Relaxed structures: P63/mmc C(0001) on Fdd2 PdF4(110)

14 cells of C(0001) on 2 of PdF4(110), with [5-4-10] along [1-10]; the film is strained by +0.9% and −0.7% in the plane and +0.2% along its normal. The learned potential PET-MAD placed the film on the substrate, for up to three pairs of terminations. DFT then relaxed up to 6 Å on each side of the interface, with the rest of the substrate held and the rest of the film rigid, and the same atoms of each slab alone.

The interface (C112F112Pd28), relaxed in r2SCAN+rVV10:
252
Lattice="0 6.555 0 -11.1724 0 0 0 0 50.4" pbc="T T F"
F -5.615 5.592 7.01
F -0.029 5.592 7.01
F -10.971 2.624 7.437
F -5.385 2.624 7.437
F -9.782 0.596 8.705
F -6.985 0.557 8.657
F -4.195 0.596 8.705
F -1.399 0.557 8.657
Pd -5.698 5.806 8.839
Pd -0.112 5.806 8.839
Pd -9.864 2.524 8.896
Pd -4.278 2.524 8.896
F -9.793 4.456 9.041
F -6.967 4.477 8.993
F -4.207 4.456 9.041
F -1.381 4.477 8.993
F -11.147 2.358 10.216
F -5.561 2.358 10.216
F -8.422 2.415 10.278
F -2.835 2.415 10.278
F -5.632 6.055 10.826
F -0.046 6.055 10.826
F -8.343 6.071 10.871
F -2.757 6.071 10.871
F -9.748 3.988 12.009
F -6.99 4.016 12.009
F -4.161 3.988 12.009
F -1.404 4.016 12.009
Pd -8.475 2.67 12.204
Pd -2.889 2.67 12.204
Pd -7.071 5.946 12.197
Pd -1.485 5.946 12.197
F -9.744 1.347 12.392
F -6.986 1.323 12.365
F -4.157 1.347 12.392
F -1.399 1.323 12.365
F -8.334 5.821 13.545
F -2.748 5.821 13.545
F -11.171 5.831 13.553
F -5.585 5.831 13.553
F -11.127 2.937 14.135
F -8.378 2.927 14.127
F -5.541 2.937 14.135
F -2.791 2.927 14.127
F -9.774 0.868 15.301
F -6.937 0.86 15.292
F -4.188 0.868 15.301
F -1.351 0.86 15.292
Pd -9.859 2.8 15.477
Pd -4.273 2.8 15.477
Pd -5.669 6.078 15.477
Pd -0.083 6.078 15.477
F -9.774 4.732 15.653
F -6.937 4.741 15.663
F -4.188 4.732 15.653
F -1.351 4.741 15.663
F -11.127 2.663 16.82
F -8.378 2.673 16.828
F -5.541 2.663 16.82
F -2.791 2.673 16.828
F -11.171 6.324 17.402
F -8.334 6.334 17.41
F -5.585 6.324 17.402
F -2.748 6.334 17.41
F -9.73 4.256 18.567
F -6.981 4.265 18.577
F -4.144 4.256 18.567
F -1.395 4.265 18.577
Pd -8.462 2.919 18.753
Pd -2.876 2.919 18.753
Pd -7.066 6.197 18.753
Pd -1.479 6.197 18.753
F -9.73 1.583 18.939
F -6.981 1.574 18.929
F -4.144 1.583 18.939
F -1.395 1.574 18.929
F -11.171 6.07 20.104
F -8.334 6.06 20.096
F -5.585 6.07 20.104
F -2.748 6.06 20.096
F -11.127 3.176 20.685
F -8.378 3.166 20.677
F -5.541 3.176 20.685
F -2.791 3.166 20.677
F -6.937 1.098 21.842
F -1.351 1.098 21.842
F -9.774 1.107 21.852
F -4.188 1.107 21.852
Pd -9.859 3.039 22.028
Pd -4.273 3.039 22.028
Pd -5.669 6.316 22.028
Pd -0.083 6.316 22.028
F -9.774 4.971 22.204
F -6.937 4.979 22.214
F -4.188 4.971 22.204
F -1.351 4.979 22.214
F -11.127 2.902 23.371
F -8.378 2.912 23.379
F -5.541 2.902 23.371
F -2.791 2.912 23.379
F -11.171 0.008 23.953
F -8.334 0.018 23.961
F -5.585 0.008 23.953
F -2.748 0.018 23.961
F -9.726 4.498 25.099
F -6.982 4.506 25.118
F -4.147 4.49 25.098
F -1.401 4.503 25.12
Pd -8.466 3.165 25.292
Pd -2.884 3.16 25.292
Pd -7.067 6.435 25.308
Pd -1.481 6.434 25.308
F -9.736 1.844 25.51
F -6.996 1.81 25.504
F -4.158 1.841 25.507
F -1.411 1.808 25.506
F -8.317 6.299 26.662
F -5.632 6.315 26.694
F -2.732 6.295 26.661
F -0.045 6.311 26.696
F -8.41 3.431 27.21
F -2.826 3.423 27.211
F -5.591 3.474 27.278
F -0.01 3.491 27.279
F -9.736 1.347 28.422
F -4.155 1.338 28.433
F -6.906 1.345 28.59
F -1.311 1.361 28.576
Pd -9.833 3.288 28.593
Pd -4.247 3.278 28.597
Pd -5.63 0.001 28.66
Pd -0.04 0.013 28.657
F -9.728 5.223 28.828
F -4.144 5.214 28.818
F -6.915 5.25 28.965
F -1.321 5.262 28.969
F -10.794 3.176 30.192
F -5.197 3.155 30.202
F -11.06 0.243 30.504
F -5.483 0.224 30.512
C -7.397 0.344 32.921
C -3.67 0.342 32.927
C -5.003 0.814 32.939
C -1.276 0.809 32.923
C -10.054 1.277 32.914
C -2.609 1.28 32.918
C -7.659 1.746 32.911
C -0.216 1.748 32.915
C -8.995 2.216 32.904
C -5.267 2.214 32.927
C -6.599 2.686 32.912
C -2.872 2.684 32.912
C -0.477 3.149 32.909
C -4.206 3.153 32.921
C -9.256 3.619 32.901
C -1.81 3.622 32.907
C -10.59 4.09 32.91
C -6.861 4.089 32.907
C -8.196 4.557 32.9
C -4.468 4.555 32.919
C -5.801 5.028 32.925
C -2.074 5.025 32.91
C -10.852 5.49 32.92
C -3.409 5.495 32.916
C -8.459 5.96 32.908
C -1.013 5.962 32.921
C -9.792 6.43 32.917
C -6.064 6.43 32.937
C -11.006 0.371 36.289
C -7.28 0.37 36.29
C -8.612 0.84 36.288
C -4.885 0.837 36.293
C -6.217 1.308 36.292
C -2.492 1.306 36.292
C -3.824 1.776 36.294
C -0.098 1.773 36.288
C -8.876 2.242 36.287
C -1.429 2.245 36.29
C -10.208 2.712 36.288
C -6.483 2.71 36.289
C -7.814 3.182 36.287
C -4.088 3.178 36.292
C -5.42 3.648 36.291
C -1.694 3.647 36.289
C -10.472 4.114 36.288
C -3.026 4.118 36.291
C -8.078 4.584 36.288
C -0.631 4.586 36.289
C -9.41 5.053 36.288
C -5.685 5.05 36.292
C -7.016 5.523 36.291
C -3.29 5.52 36.292
C -4.622 5.989 36.294
C -0.896 5.988 36.289
C -9.674 6.455 36.288
C -2.227 6.459 36.291
C -7.31 0.305 39.632
C -3.584 0.302 39.632
C -4.916 0.773 39.632
C -1.19 0.77 39.632
C -9.968 1.239 39.632
C -2.522 1.241 39.632
C -7.574 1.707 39.632
C -0.128 1.71 39.632
C -8.906 2.178 39.632
C -5.18 2.175 39.632
C -6.512 2.646 39.632
C -2.786 2.643 39.632
C -4.118 3.114 39.632
C -0.392 3.111 39.632
C -9.17 3.58 39.632
C -1.724 3.582 39.632
C -6.776 4.048 39.632
C -10.502 4.051 39.632
C -8.108 4.519 39.632
C -4.382 4.516 39.632
C -5.714 4.987 39.632
C -1.988 4.984 39.632
C -10.766 5.453 39.632
C -3.32 5.455 39.632
C -8.372 5.921 39.632
C -0.926 5.924 39.632
C -9.704 6.392 39.632
C -5.978 6.389 39.632
C -11.029 0.326 43.133
C -7.304 0.324 43.133
C -8.635 0.794 43.133
C -4.91 0.792 43.133
C -6.241 1.262 43.133
C -2.516 1.26 43.133
C -3.847 1.731 43.133
C -0.121 1.728 43.133
C -8.9 2.196 43.133
C -1.453 2.199 43.133
C -10.231 2.667 43.133
C -6.506 2.665 43.133
C -7.837 3.135 43.133
C -4.112 3.133 43.133
C -5.443 3.603 43.133
C -1.718 3.601 43.133
C -10.496 4.069 43.133
C -3.049 4.072 43.133
C -8.102 4.538 43.133
C -0.655 4.54 43.133
C -9.433 5.008 43.133
C -5.708 5.006 43.133
C -7.039 5.476 43.133
C -3.314 5.474 43.133
C -4.645 5.944 43.133
C -0.919 5.942 43.133
C -9.698 6.41 43.133
C -2.251 6.413 43.133

The strained slab of P63/mmc C(0001) alone (C112), relaxed in r2SCAN+rVV10:
112
Lattice="0 6.555 0 -11.1724 0 0 0 0 24" pbc="T T F"
C -7.331 0.38 6.99
C -3.604 0.382 6.99
C -4.938 0.849 6.99
C -1.205 0.847 6.991
C -9.988 1.313 6.987
C -2.537 1.317 6.988
C -7.597 1.781 6.988
C -0.145 1.789 6.987
C -8.927 2.254 6.989
C -5.201 2.252 6.987
C -6.534 2.72 6.989
C -2.805 2.718 6.989
C -4.136 3.19 6.992
C -0.414 3.189 6.99
C -9.194 3.654 6.99
C -1.745 3.66 6.989
C -10.524 4.127 6.99
C -6.803 4.122 6.99
C -8.134 4.595 6.987
C -4.406 4.592 6.989
C -5.739 5.06 6.988
C -2.013 5.061 6.988
C -10.791 5.528 6.987
C -3.344 5.533 6.988
C -8.396 5.998 6.988
C -0.949 5.999 6.989
C -9.728 6.466 6.991
C -6 6.463 6.991
C -11.081 0.433 10.392
C -7.357 0.429 10.392
C -8.689 0.899 10.392
C -4.961 0.894 10.392
C -6.292 1.367 10.395
C -2.57 1.366 10.392
C -3.901 1.836 10.393
C -0.171 1.835 10.395
C -8.95 2.302 10.393
C -1.504 2.302 10.392
C -10.281 2.774 10.393
C -6.556 2.769 10.393
C -7.887 3.24 10.393
C -4.161 3.238 10.392
C -5.492 3.707 10.394
C -1.767 3.704 10.393
C -10.549 4.175 10.395
C -3.098 4.177 10.393
C -8.153 4.641 10.394
C -0.708 4.648 10.392
C -9.484 5.113 10.392
C -5.761 5.108 10.392
C -7.092 5.582 10.394
C -3.365 5.578 10.393
C -4.697 6.047 10.393
C -0.972 6.05 10.393
C -9.752 6.514 10.394
C -2.304 6.519 10.393
C -7.307 0.394 13.738
C -3.581 0.391 13.737
C -4.913 0.862 13.738
C -1.187 0.859 13.737
C -9.966 1.328 13.737
C -2.519 1.33 13.738
C -7.571 1.796 13.737
C -0.125 1.799 13.738
C -8.903 2.267 13.738
C -5.177 2.264 13.737
C -6.509 2.735 13.738
C -2.783 2.732 13.737
C -4.115 3.203 13.738
C -0.389 3.2 13.737
C -9.168 3.669 13.737
C -1.721 3.671 13.738
C -10.499 4.14 13.738
C -6.774 4.137 13.737
C -8.105 4.608 13.738
C -4.379 4.605 13.737
C -5.711 5.076 13.738
C -1.985 5.073 13.737
C -10.764 5.542 13.737
C -3.317 5.544 13.738
C -8.37 6.01 13.737
C -0.923 6.013 13.738
C -9.701 6.481 13.738
C -5.976 6.478 13.737
C -11.027 0.415 17.239
C -7.301 0.413 17.239
C -8.633 0.883 17.239
C -4.907 0.881 17.239
C -2.513 1.349 17.239
C -6.239 1.351 17.239
C -3.845 1.819 17.239
C -0.119 1.817 17.239
C -8.897 2.286 17.239
C -1.451 2.288 17.239
C -10.229 2.756 17.239
C -6.503 2.754 17.239
C -7.835 3.224 17.239
C -4.109 3.222 17.239
C -5.441 3.692 17.239
C -1.715 3.69 17.239
C -10.493 4.158 17.239
C -3.047 4.16 17.239
C -8.099 4.627 17.239
C -0.653 4.629 17.239
C -9.431 5.097 17.239
C -5.705 5.095 17.239
C -7.037 5.565 17.239
C -3.311 5.563 17.239
C -4.643 6.033 17.239
C -0.917 6.031 17.239
C -9.695 6.499 17.239
C -2.249 6.502 17.239
